Relaxed structures: Rb2LiAuH6

In Rb2LiAuH6, every Au atom was replaced by Al, Sc or In. Each began in the structure of Rb2LiAuH6, and the atoms and the lattice relaxed within its symmetry.

Rb2LiAuH6 (I4/mmm), relaxed in HSE12 (VASP):
{"group": "I4/mmm", "cell": {"a": 5.735, "c": 9.999}, "sites": [["Au", "2b", 0, 0, 0.5], ["H", "4e", 0, 0, 0.1774], ["H", "8h", 0.201, 0.201, 0.5], ["Li", "2a", 0, 0, 0], ["Rb", "4d", 0, 0.5, 0.25]]}

Rb2LiAlH6 (Fm-3m), relaxed in PBEsol (VASP):
{"group": "Fm-3m", "cell": {"a": 7.973}, "sites": [["Al", "4b", 0, 0, 0.5], ["H", "24e", 0, 0, 0.2746], ["Li", "4a", 0, 0, 0], ["Rb", "8c", 0.25, 0.25, 0.25]]}

Rb2LiAlH6 (Fm-3m), relaxed in HSE12 (VASP):
{"group": "Fm-3m", "cell": {"a": 8.052}, "sites": [["Al", "4b", 0, 0, 0.5], ["H", "24e", 0, 0, 0.2778], ["Li", "4a", 0, 0, 0], ["Rb", "8c", 0.25, 0.25, 0.25]]}

Rb2LiScH6 (Fm-3m), relaxed in r2SCAN (GPAW):
{"group": "Fm-3m", "cell": {"a": 8.469}, "sites": [["H", "24e", 0, 0, 0.2623], ["Li", "4a", 0, 0, 0], ["Rb", "8c", 0.25, 0.25, 0.25], ["Sc", "4b", 0, 0, 0.5]]}

Rb2LiScH6 (Fm-3m), relaxed in HSE06 (VASP):
{"group": "Fm-3m", "cell": {"a": 8.484}, "sites": [["H", "24e", 0, 0, 0.2623], ["Li", "4a", 0, 0, 0], ["Rb", "8c", 0.25, 0.25, 0.25], ["Sc", "4b", 0, 0, 0.5]]}

Rb2LiScH6 (Fm-3m), relaxed in HSE12 (VASP):
{"group": "Fm-3m", "cell": {"a": 8.473}, "sites": [["H", "24e", 0, 0, 0.2622], ["Li", "4a", 0, 0, 0], ["Rb", "8c", 0.25, 0.25, 0.25], ["Sc", "4b", 0, 0, 0.5]]}

Rb2LiInH6 (Fm-3m), relaxed in r2SCAN (GPAW):
{"group": "Fm-3m", "cell": {"a": 8.319}, "sites": [["H", "24e", 0, 0, 0.2627], ["In", "4b", 0, 0, 0.5], ["Li", "4a", 0, 0, 0], ["Rb", "8c", 0.25, 0.25, 0.25]]}

Rb2LiInH6 (Fm-3m), relaxed in HSE06 (VASP):
{"group": "Fm-3m", "cell": {"a": 8.337}, "sites": [["H", "24e", 0, 0, 0.2626], ["In", "4b", 0, 0, 0.5], ["Li", "4a", 0, 0, 0], ["Rb", "8c", 0.25, 0.25, 0.25]]}

Rb2LiInH6 (Fm-3m), relaxed in HSE12 (VASP):
{"group": "Fm-3m", "cell": {"a": 8.327}, "sites": [["H", "24e", 0, 0, 0.2627], ["In", "4b", 0, 0, 0.5], ["Li", "4a", 0, 0, 0], ["Rb", "8c", 0.25, 0.25, 0.25]]}
